Relaxed structures from a DFT study of an O vacancy near the interface of amorphous HfO2 on amorphous InGa3Zn2O8

They can include metastable forms and reference structures, such as a clean host or a free molecule. Learned potentials proposed many of the starting structures, and made any amorphous part.

A reaction's end (Ga30HHf40In10O159Zn20, charge +1), relaxed in r2SCAN:
260
Lattice="11 0 0 0 11 0 0 0 25.96" pbc="T T T"
Ga 0.836 4.833 0.245
O 0.643 1.325 0.337
Ga 1.831 9.345 0.545
O 4.304 0.014 0.637
O 4.426 5.827 0.578
O 0.627 7.967 0.756
O 3.496 8.49 0.844
O 10.266 5.813 0.944
Zn 4.832 1.908 1.067
In 9.74 2.42 1.098
O 7.683 9.973 1.307
O 1.848 5.479 1.69
Zn 7.305 0.832 1.783
O 7.119 5.786 1.779
Zn 7.059 7.94 1.807
In 9.771 9.823 1.85
O 1.02 10.344 1.902
Ga 1.413 1.273 2.122
Ga 4.509 9.764 2.081
O 3.167 2.013 2.159
O 6.341 2.504 2.182
O 9.026 7.769 2.25
O 0.595 3.023 2.344
Ga 0.56 6.768 2.284
In 3.522 6.726 2.428
O 9.341 0.865 2.5
Ga 8.906 5.619 2.512
O 8.946 3.73 2.552
Zn 2.641 3.805 2.724
Zn 6.007 4.371 2.722
O 5.232 8.053 2.836
O 5.755 10.995 2.999
O 1.778 7.861 3.103
O 4.237 4.878 3.367
O 3.33 10.162 3.437
O 10.609 5.811 3.549
Zn 4.07 0.98 3.699
Ga 1.52 9.642 3.727
Zn 7.882 2.693 3.791
Ga 0.139 4.051 3.863
O 1.195 0.742 4.042
O 10.337 9.596 3.959
O 8.197 6.057 4.264
In 9.083 7.933 4.491
Ga 6.743 10.62 4.487
In 10.129 0.724 4.559
O 1.876 4.228 4.557
O 7.118 8.853 4.649
Ga 5.451 7.868 4.711
O 6.539 3.679 4.797
O 3.461 6.862 4.876
O 8.031 0.965 4.952
O 10.158 2.958 4.997
O 3.734 1.987 5.228
Ga 3.437 5.019 5.18
Ga 7.235 5.199 5.529
O 1.624 9.284 5.585
O 5.904 6.424 5.713
O 5.907 0.178 6.026
In 1.964 1.241 6.005
Zn 5.136 2.914 6.096
Ga 2.764 7.994 6.131
O 4.583 8.655 6.355
O 9.722 7.893 6.473
O 10.853 0.305 6.576
Zn 0.029 9.287 6.699
Ga 7.477 1.043 6.817
Ga 10.454 3.366 6.782
O 4.114 4.493 6.841
Ga 4.757 10.329 7.153
O 1.11 2.695 7.254
O 10.513 5.128 7.252
O 7.911 5.152 7.253
O 3.056 0.001 7.402
Zn 5.653 7.185 7.426
O 6.343 2.337 7.517
O 9.127 2.272 7.587
Ga 9.12 6.576 7.614
O 2.045 7.409 7.727
O 8.338 10.704 7.828
Ga 9.96 0.587 8.247
Zn 0.946 5.837 8.199
O 7.388 7.587 8.295
In 7.728 3.571 8.66
O 0.386 9.798 8.677
O 5.778 10.376 8.684
Ga 4.226 4.603 8.774
O 4.567 6.579 8.922
Ga 7.467 9.369 8.9
Ga 2.202 10.287 8.881
Zn 1.772 2.553 8.981
Zn 5.454 1.5 9.168
O 3.788 2.806 9.174
O 10.209 6.851 9.214
Ga 2.858 7.346 9.463
O 2.365 5.411 9.563
O 3.477 9.134 9.572
O 6.045 4.531 9.714
O 1.975 0.716 9.983
O 7.187 1.971 10.029
Ga 10.73 8.63 10
O 9.913 0.994 10.094
In 6.339 6.597 10.217
O 8.961 9.248 10.16
O 8.861 4.122 10.488
O 1.349 7.813 10.638
O 6.447 8.803 10.575
O 1.098 3.057 10.722
Ga 9.57 5.842 10.675
Ga 4.873 9.868 10.659
O 4.911 0.696 10.882
Ga 8.281 0.889 11.015
Zn 0.511 0.403 11.162
In 3.319 1.947 11.21
Ga 1.815 4.715 11.278
O 8.161 6.789 11.282
Zn 7.062 3.462 11.449
O 3.485 3.989 11.729
O 0.033 5.3 11.658
Ga 7.992 8.694 11.734
In 10.204 3.11 11.931
O 5.095 6.629 11.925
O 0.071 9.594 11.91
O 7.979 10.587 12.306
O 4.465 9.329 12.381
O 8.113 2.076 12.527
Ga 1.085 8.046 12.516
Ga 4.651 5.035 12.578
O 10.798 1.26 12.812
O 2.652 0.899 12.893
O 2.138 6.35 12.9
O 6.154 4.049 13.022
Zn 5.66 8.046 13.178
Zn 9.959 10.443 13.249
O 1.248 3.647 13.329
O 10.549 7.33 13.38
O 7.564 8.213 13.482
Zn 3.352 10.207 13.541
O 9.678 4.208 13.748
Hf 0.299 5.467 13.808
Hf 7.34 0.881 14.095
Hf 1.384 1.849 14.086
O 1.998 8.622 14.136
O 4.305 5.206 14.483
Zn 8.867 7.244 14.488
Hf 3.138 6.904 14.713
O 5.604 2.039 14.84
O 8.815 10.694 14.819
Hf 5.814 4.025 15.024
O 4.896 7.914 14.992
O 6.024 10.612 15.189
O 0.502 10.98 15.151
O 8.317 2.154 15.369
O 7.439 5.097 15.404
O 1.675 5.599 15.384
O 3.227 10.503 15.458
O 2.814 2.261 15.554
O 0.045 2.436 15.624
O 10.121 5.91 15.596
Hf 9.316 3.964 15.748
Hf 4.524 0.843 16.14
Hf 9.855 0.86 16.108
Hf 1.493 9.512 16.083
O 7.855 7.657 16.263
Hf 6.131 8.916 16.339
O 2.598 7.663 16.616
O 10.92 8.136 16.698
Hf 0.678 6.248 17.027
Hf 1.76 3.022 17.125
O 10.992 4.164 17.154
O 5.648 4.292 17.27
Hf 7.112 5.946 17.323
O 10.118 10.43 17.535
O 5.997 1.227 17.569
O 8.478 4.436 17.597
O 5.446 7.324 17.611
O 4.834 9.894 17.644
Hf 9.147 8.553 17.783
O 7.46 9.737 17.842
O 9.483 1.903 17.902
O 3.538 1.974 17.905
O 2.212 10.053 17.877
O 2.224 4.843 18.03
Hf 3.631 8.303 18.329
O 1.052 1.679 18.427
Hf 5.315 2.795 18.679
O 8.236 6.912 18.7
H 4.283 5.795 18.831
Hf 9.956 3.714 18.904
O 10.744 5.866 18.895
O 1.744 7.579 19.095
Hf 6.526 0.03 19.237
Hf 2.712 0.53 19.308
Hf 10.158 0.5 19.252
O 10.13 8.511 19.546
O 3.947 6.302 19.587
O 6.984 2.181 19.738
Hf 1.694 5.637 19.885
O 4.683 1.003 19.963
O 3.384 9.502 20.056
O 8.428 10.855 20.095
O 0.647 3.933 20.244
O 8.701 4.592 20.182
O 0.864 10.858 20.212
O 4.658 3.68 20.386
O 9.861 2.139 20.486
Hf 9.435 6.529 20.453
Hf 0.942 8.816 20.573
O 6.198 9.841 20.924
O 2.437 1.851 20.996
O 0.363 6.839 21.279
O 8.075 7.735 21.313
Hf 7.622 3.264 21.351
Hf 4.612 5.372 21.549
Hf 0.572 2.354 21.555
O 2.563 5.607 21.697
Hf 8.165 9.673 21.826
O 6.625 4.971 21.862
Hf 4.406 9.132 21.868
O 10.322 9.525 21.934
Hf 4.245 2.04 22.007
O 5.276 7.262 21.997
O 2.302 8.464 22.117
O 9.12 5.695 22.42
O 4.223 0.049 22.489
O 6.239 2.186 22.499
O 8.693 2.861 22.992
O 4.178 3.971 22.962
Hf 7.292 6.703 22.967
O 0.467 3.541 23.107
Hf 1.573 6.798 23.104
O 0.471 0.965 23.178
O 7.281 8.714 23.489
O 8.722 10.783 23.492
Hf 10.714 10.182 23.785
O 3.155 1.738 23.982
Hf 9.607 4.456 23.962
O 0.284 8.208 23.953
O 4.302 9.005 23.974
O 3.156 6.394 24.246
O 5.829 5.963 24.388
Hf 7.106 2.201 24.457
O 0.307 5.809 24.532
O 6.074 0.314 24.636
Hf 3.914 10.912 24.583
Hf 1.261 2.217 24.657
O 8.514 6.443 24.715
Hf 4.128 4.513 24.938
O 1.902 10.278 24.915
O 8.008 3.915 25.14
Hf 7.518 10.001 25.176
Hf 4.66 7.504 25.303
O 5.41 3.004 25.408
Hf 10.173 7.372 25.449
O 10.662 3.487 25.509
O 2.308 3.843 25.481
O 9.626 9.423 25.517
O 8.23 1.229 25.844
Zn 7.1 5.44 25.885
O 6.347 8.356 25.923

A reaction's end (Ga30HHf40In10O159Zn20, charge +1), relaxed in r2SCAN:
260
Lattice="11 0 0 0 11 0 0 0 25.96" pbc="T T T"
Ga 0.836 4.855 0.21
O 0.624 1.339 0.372
Ga 1.809 9.353 0.549
O 4.505 5.737 0.694
O 4.275 10.989 0.659
O 0.561 8.02 0.793
O 3.455 8.454 0.897
Zn 4.761 1.886 1.003
O 10.247 5.832 0.959
In 9.732 2.436 1.101
O 7.663 9.971 1.322
Zn 7.267 0.859 1.725
O 1.82 5.505 1.687
O 7.167 5.861 1.702
Zn 7.067 7.97 1.79
In 9.762 9.829 1.836
O 1.017 10.357 1.928
Ga 1.392 1.287 2.13
O 6.218 2.606 2.145
Zn 5.731 4.561 2.115
Ga 4.493 9.769 2.094
O 3.146 2.022 2.181
Ga 0.498 6.776 2.276
O 9.031 7.794 2.312
O 0.578 3.03 2.386
In 3.46 6.765 2.449
O 9.322 0.862 2.48
Ga 8.884 5.593 2.522
O 8.875 3.712 2.551
Zn 2.625 3.837 2.702
O 5.221 8.069 2.855
O 5.752 0.049 2.994
O 1.702 7.855 3.155
O 4.238 4.904 3.36
O 3.324 10.159 3.466
Zn 7.562 2.833 3.644
O 10.577 5.794 3.563
Zn 4.039 0.999 3.709
Ga 1.488 9.657 3.733
Ga 0.167 4.069 3.896
O 10.299 9.634 3.987
O 1.164 0.744 4.063
O 8.152 6.048 4.268
In 10.079 0.79 4.516
In 9.058 7.936 4.483
Ga 6.735 10.632 4.473
O 1.903 4.273 4.562
Ga 5.441 7.861 4.712
O 7.096 8.866 4.677
O 8.009 0.962 4.94
O 3.47 6.895 4.869
O 10.23 2.96 5.029
O 6.582 3.552 5.083
Ga 3.475 5.046 5.164
O 3.678 1.948 5.276
Ga 7.21 5.175 5.539
O 1.621 9.318 5.599
O 5.886 6.415 5.72
O 5.872 0.204 5.996
In 1.907 1.194 6.025
Ga 2.758 8.017 6.128
Zn 5.059 2.878 6.173
O 9.733 7.88 6.45
O 4.577 8.668 6.352
O 10.811 0.304 6.559
Zn 0.01 9.296 6.687
Ga 7.45 1.073 6.778
Ga 10.453 3.376 6.802
O 4.078 4.511 6.841
Ga 4.75 10.347 7.138
O 1.066 2.628 7.301
O 10.539 5.126 7.288
O 7.941 5.169 7.258
Zn 5.662 7.207 7.421
O 3.042 10.987 7.412
O 6.31 2.3 7.569
O 9.095 2.289 7.564
Ga 9.124 6.591 7.614
O 2.046 7.417 7.715
O 8.315 10.723 7.795
Ga 9.927 0.608 8.214
Zn 0.94 5.862 8.261
O 7.407 7.616 8.251
O 5.781 10.37 8.648
In 7.7 3.58 8.653
O 0.398 9.796 8.664
Ga 4.214 4.639 8.776
O 4.557 6.623 8.895
Ga 7.46 9.388 8.883
Ga 2.204 10.302 8.911
Zn 1.78 2.619 9.008
Zn 5.462 1.516 9.185
O 3.777 2.843 9.153
O 10.205 6.881 9.204
Ga 2.86 7.364 9.458
O 6.028 4.588 9.599
O 2.372 5.441 9.589
O 3.473 9.149 9.594
O 1.958 0.748 9.974
O 9.914 0.979 10.046
Ga 10.729 8.662 10.015
O 7.2 1.995 10.054
In 6.335 6.617 10.199
O 8.96 9.293 10.155
O 8.877 4.139 10.427
O 6.448 8.807 10.518
O 1.343 7.819 10.611
O 1.116 3.111 10.738
Ga 9.566 5.853 10.67
Ga 4.886 9.874 10.678
O 4.854 0.701 10.81
Ga 8.312 0.89 11.022
Zn 0.497 0.419 11.142
In 3.306 1.973 11.219
O 8.158 6.822 11.217
Ga 1.834 4.767 11.379
Zn 7.184 3.434 11.48
O 3.53 4.009 11.683
O 10.999 5.319 11.669
Ga 7.978 8.748 11.727
O 5.069 6.691 11.867
O 0.101 9.592 11.886
In 10.24 3.131 11.98
O 7.741 10.627 12.237
O 4.546 9.385 12.409
O 8.29 2.082 12.5
Ga 4.7 5.071 12.516
Ga 1.133 8.029 12.508
O 10.905 1.266 12.793
O 2.135 6.32 12.842
O 2.734 0.915 12.92
O 6.228 4.13 12.902
Zn 5.692 8.051 13.202
O 1.279 3.694 13.302
O 10.584 7.38 13.407
O 7.605 8.196 13.441
Zn 10.34 10.389 13.47
Zn 3.428 10.215 13.613
O 9.706 4.207 13.768
Hf 0.278 5.509 13.846
Hf 7.391 0.768 14.076
Hf 1.457 1.904 14.086
O 2.096 8.615 14.087
O 4.349 5.228 14.386
Zn 8.851 7.258 14.563
O 5.671 2.011 14.669
Hf 3.187 6.903 14.72
O 8.913 10.64 14.755
Hf 5.854 4.01 14.948
O 4.923 7.927 14.988
O 0.564 10.902 15.082
O 8.383 2.098 15.338
O 6.107 10.605 15.272
O 7.464 5.051 15.448
O 1.687 5.63 15.375
O 2.9 2.335 15.512
O 3.331 10.528 15.528
O 0.14 2.372 15.635
O 10.116 5.909 15.61
Hf 9.304 3.953 15.78
Hf 9.902 0.839 16.106
Hf 4.576 0.985 16.084
Hf 1.575 9.487 16.154
O 7.844 7.648 16.277
Hf 6.135 8.866 16.445
O 2.678 7.667 16.62
O 10.974 8.122 16.682
O 5.523 4.051 16.959
Hf 1.821 3.039 17.139
O 0.011 4.15 17.124
Hf 0.712 6.236 17.069
Hf 7.027 5.769 17.474
O 10.159 10.394 17.504
O 5.954 1.221 17.574
O 8.492 4.327 17.633
O 5.447 7.18 17.575
Hf 9.156 8.501 17.748
O 7.522 9.729 17.831
O 9.504 1.853 17.883
O 3.546 1.988 17.897
O 4.957 9.71 17.947
O 2.184 10.131 17.883
O 2.221 4.86 18.031
O 1.062 1.756 18.46
Hf 3.694 8.061 18.457
Hf 5.368 2.905 18.682
O 8.264 6.862 18.697
Hf 10.031 3.667 18.91
O 10.76 5.816 18.907
O 1.669 7.55 19.004
H 6.307 4.786 19.092
Hf 6.419 10.964 19.201
Hf 10.091 0.429 19.253
Hf 2.702 0.546 19.291
O 10.136 8.504 19.533
O 6.962 2.171 19.746
O 3.835 6.433 19.741
Hf 1.746 5.65 19.917
O 4.659 0.967 19.975
O 3.263 9.444 20.095
O 8.359 10.832 20.096
O 8.816 4.547 20.231
O 0.819 10.85 20.192
O 0.707 3.917 20.286
O 4.49 3.572 20.404
Hf 9.45 6.519 20.438
O 9.883 2.094 20.458
Hf 0.976 8.816 20.529
O 6.146 9.79 20.931
O 2.409 1.761 21.05
Hf 7.6 3.284 21.301
O 0.386 6.842 21.272
O 8.065 7.727 21.311
Hf 4.6 5.403 21.376
Hf 0.568 2.321 21.537
O 6.598 4.97 21.847
O 2.554 5.554 21.786
Hf 8.112 9.666 21.808
Hf 4.364 9.107 21.865
O 10.279 9.534 21.921
Hf 4.244 2.044 21.962
O 5.276 7.246 22.052
O 2.275 8.459 22.161
O 9.106 5.706 22.441
O 4.21 0.021 22.509
O 6.234 2.17 22.502
O 8.688 2.839 22.947
O 4.197 3.981 22.927
Hf 7.243 6.704 22.93
O 0.449 3.503 23.125
Hf 1.579 6.796 23.103
O 0.454 0.949 23.208
O 7.226 8.719 23.489
O 8.671 10.788 23.5
Hf 10.659 10.182 23.751
Hf 9.626 4.414 23.894
O 3.149 1.742 24.021
O 0.265 8.217 23.956
O 4.279 8.969 24.011
Hf 7.103 2.203 24.42
O 5.788 5.963 24.423
O 3.099 6.38 24.373
O 0.29 5.809 24.53
Hf 3.905 10.901 24.564
O 6.059 0.32 24.678
Hf 1.254 2.205 24.664
O 8.479 6.541 24.708
Hf 4.12 4.485 24.846
O 1.907 10.29 24.945
O 8.001 3.936 25.071
Hf 7.486 9.973 25.159
Hf 4.631 7.477 25.326
O 5.406 2.999 25.407
Hf 10.159 7.376 25.42
O 10.649 3.504 25.527
O 2.305 3.84 25.491
O 9.592 9.431 25.529
Zn 7.166 5.501 25.802
O 8.202 1.278 25.887
O 6.301 8.37 25.948

A reaction's end (Ga30HHf40In10O159Zn20, charge +1), relaxed in r2SCAN:
260
Lattice="11 0 0 0 11 0 0 0 25.96" pbc="T T T"
O 0.648 1.325 0.341
Ga 0.831 4.812 0.254
O 4.43 5.814 0.548
Ga 1.831 9.346 0.536
O 4.31 0.008 0.623
O 0.637 7.96 0.754
O 3.496 8.482 0.827
O 10.271 5.801 0.957
Zn 4.829 1.907 1.056
In 9.745 2.41 1.105
O 7.67 9.973 1.306
O 1.856 5.471 1.686
Zn 7.297 0.835 1.791
O 7.117 5.783 1.786
Zn 7.055 7.932 1.796
In 9.768 9.824 1.849
O 1.021 10.34 1.898
Ga 1.418 1.271 2.124
Ga 4.513 9.763 2.07
O 3.171 2.011 2.156
O 6.334 2.504 2.173
O 9.028 7.769 2.225
O 0.597 3.025 2.345
Ga 0.57 6.76 2.286
In 3.53 6.721 2.411
O 9.334 0.86 2.5
O 8.939 3.724 2.546
Ga 8.911 5.612 2.511
Zn 2.651 3.802 2.727
Zn 6.011 4.362 2.734
O 5.232 8.052 2.825
O 5.754 10.995 3
O 1.788 7.855 3.1
O 4.241 4.885 3.364
O 3.33 10.16 3.423
O 10.614 5.81 3.553
Zn 4.071 0.976 3.699
Ga 1.523 9.636 3.721
Zn 7.893 2.692 3.802
Ga 0.15 4.053 3.87
O 1.196 0.741 4.04
O 10.338 9.592 3.953
O 8.202 6.058 4.259
In 9.085 7.934 4.487
Ga 6.745 10.617 4.487
In 10.133 0.72 4.562
O 1.886 4.232 4.558
O 7.117 8.849 4.641
Ga 5.444 7.865 4.706
O 6.541 3.681 4.793
O 3.471 6.873 4.876
O 8.036 0.962 4.954
O 10.159 2.962 4.999
O 3.733 1.979 5.23
Ga 3.444 5.031 5.18
Ga 7.239 5.202 5.525
O 1.63 9.29 5.582
O 5.911 6.427 5.713
O 5.909 0.177 6.023
In 1.964 1.234 6.012
Zn 5.132 2.914 6.095
Ga 2.771 8.001 6.135
O 4.588 8.658 6.357
O 9.735 7.893 6.466
O 10.857 0.304 6.578
Zn 0.039 9.287 6.706
Ga 7.477 1.038 6.82
Ga 10.457 3.37 6.786
O 4.117 4.498 6.838
O 7.923 5.152 7.244
Ga 4.761 10.331 7.157
O 1.108 2.69 7.261
O 10.521 5.131 7.263
O 3.058 0 7.414
Zn 5.668 7.192 7.427
O 6.345 2.339 7.51
O 9.13 2.274 7.588
Ga 9.126 6.582 7.61
O 2.045 7.419 7.729
O 8.347 10.704 7.831
Ga 9.963 0.594 8.25
Zn 0.95 5.842 8.213
O 7.41 7.592 8.286
In 7.726 3.577 8.654
O 0.388 9.81 8.69
O 5.792 10.38 8.678
Ga 4.231 4.612 8.773
O 4.572 6.59 8.916
Ga 7.473 9.371 8.903
Ga 2.209 10.297 8.901
Zn 1.773 2.574 8.991
Zn 5.451 1.512 9.159
O 3.784 2.816 9.168
O 10.209 6.867 9.214
Ga 2.867 7.353 9.46
O 2.368 5.423 9.575
O 3.482 9.141 9.587
O 6.044 4.545 9.689
O 1.966 0.728 10
O 7.181 1.987 10.031
Ga 10.729 8.632 10.004
O 9.894 1.005 10.102
In 6.345 6.6 10.221
O 8.969 9.282 10.191
O 8.863 4.138 10.471
O 1.351 7.819 10.633
O 6.447 8.788 10.551
O 1.095 3.075 10.733
Ga 9.569 5.856 10.675
Ga 4.89 9.871 10.668
O 4.894 0.698 10.852
Ga 8.259 0.878 11.02
Zn 0.481 0.403 11.147
In 3.321 1.95 11.215
Ga 1.82 4.73 11.306
O 8.167 6.81 11.279
Zn 7.085 3.451 11.448
O 3.502 3.994 11.71
O 0.024 5.312 11.668
Ga 7.981 8.732 11.745
In 10.191 3.102 11.912
O 5.096 6.648 11.926
O 0.111 9.604 11.934
O 7.744 10.617 12.269
O 4.503 9.348 12.395
O 8.187 2.082 12.516
Ga 1.128 8.04 12.511
Ga 4.665 5.044 12.559
O 10.862 1.278 12.82
O 2.15 6.344 12.892
O 2.729 0.928 12.952
O 6.179 4.073 12.988
Zn 5.677 8.051 13.198
O 1.301 3.696 13.328
O 10.582 7.364 13.401
O 7.584 8.222 13.481
Zn 10.267 10.399 13.457
Zn 3.375 10.199 13.564
O 9.721 4.179 13.755
Hf 0.293 5.491 13.813
Hf 7.355 0.796 14.046
Hf 1.417 1.911 14.065
O 2.055 8.617 14.13
O 4.316 5.196 14.466
Zn 8.874 7.266 14.5
O 5.621 2.022 14.736
Hf 3.158 6.894 14.724
O 8.857 10.666 14.771
Hf 5.823 4.004 14.994
O 4.907 7.907 15.004
O 0.493 10.894 15.119
O 6.042 10.601 15.245
O 8.342 2.124 15.346
O 7.451 5.077 15.379
O 1.663 5.622 15.39
O 3.291 10.482 15.502
O 2.847 2.308 15.55
O 10.093 5.926 15.59
O 0.113 2.371 15.659
Hf 9.287 3.961 15.731
Hf 4.501 0.938 16.059
Hf 9.851 0.851 16.104
Hf 1.547 9.491 16.128
O 7.818 7.647 16.266
Hf 6.082 8.9 16.411
O 2.636 7.655 16.644
O 10.922 8.147 16.697
Hf 0.667 6.254 17.038
Hf 1.734 3.024 17.139
O 10.958 4.167 17.117
O 5.665 4.175 17.187
Hf 7.088 5.923 17.302
O 10.075 10.43 17.547
O 5.874 1.159 17.552
O 8.458 4.415 17.596
O 5.441 7.176 17.593
Hf 9.137 8.529 17.772
O 7.474 9.727 17.824
O 9.458 1.904 17.892
O 3.473 1.984 17.916
O 4.902 9.69 17.924
O 2.126 10.186 17.867
O 2.163 4.84 18.038
O 0.979 1.762 18.507
Hf 3.662 8.048 18.455
Hf 5.259 2.782 18.67
O 8.212 6.891 18.701
Hf 9.942 3.73 18.875
O 10.695 5.845 18.886
O 1.634 7.562 19.015
Hf 10.086 0.497 19.246
Hf 6.406 10.925 19.199
Hf 2.649 0.534 19.316
O 10.098 8.498 19.551
O 6.936 2.1 19.681
O 3.793 6.437 19.771
Hf 1.68 5.651 19.891
O 4.622 0.984 19.968
O 3.22 9.469 20.084
O 8.363 10.839 20.096
O 8.636 4.574 20.187
O 0.785 10.887 20.232
O 0.573 3.95 20.27
O 4.591 3.674 20.36
O 9.732 2.158 20.518
Hf 9.439 6.542 20.452
Hf 0.956 8.826 20.552
H 7.069 5.313 20.858
O 6.142 9.783 20.924
O 2.401 1.869 21.036
Hf 7.769 3.015 21.27
O 0.354 6.849 21.264
O 8.03 7.706 21.305
Hf 0.534 2.356 21.547
Hf 4.463 5.438 21.462
O 6.631 4.947 21.648
O 2.446 5.465 21.763
Hf 8.153 9.654 21.803
Hf 4.348 9.109 21.863
O 10.295 9.502 21.926
Hf 4.241 2.052 21.972
O 5.287 7.228 22.051
O 2.268 8.42 22.137
O 6.279 2.178 22.442
O 9.08 5.694 22.431
O 4.194 0.037 22.467
O 4.236 3.977 22.927
O 8.721 2.808 23.023
Hf 7.284 6.746 23.031
O 0.449 3.524 23.109
Hf 1.533 6.766 23.115
O 0.447 0.955 23.175
O 7.308 8.702 23.504
O 8.7 10.777 23.47
Hf 10.69 10.169 23.772
O 3.156 1.744 23.976
Hf 9.597 4.446 23.965
O 0.25 8.192 23.958
O 4.292 8.999 23.961
O 3.155 6.388 24.219
Hf 7.105 2.187 24.439
O 5.846 5.929 24.368
O 0.28 5.796 24.544
O 6.066 0.308 24.604
Hf 1.255 2.202 24.648
Hf 3.909 10.913 24.564
O 8.503 6.447 24.748
Hf 4.124 4.49 24.893
O 1.898 10.278 24.905
O 7.985 3.915 25.112
Hf 7.511 10.011 25.186
Hf 4.646 7.491 25.291
O 5.407 2.99 25.388
O 10.649 3.476 25.512
O 2.298 3.843 25.456
Hf 10.161 7.372 25.475
O 9.616 9.431 25.519
O 8.216 1.218 25.835
Zn 7.076 5.412 25.902
O 6.336 8.352 25.907
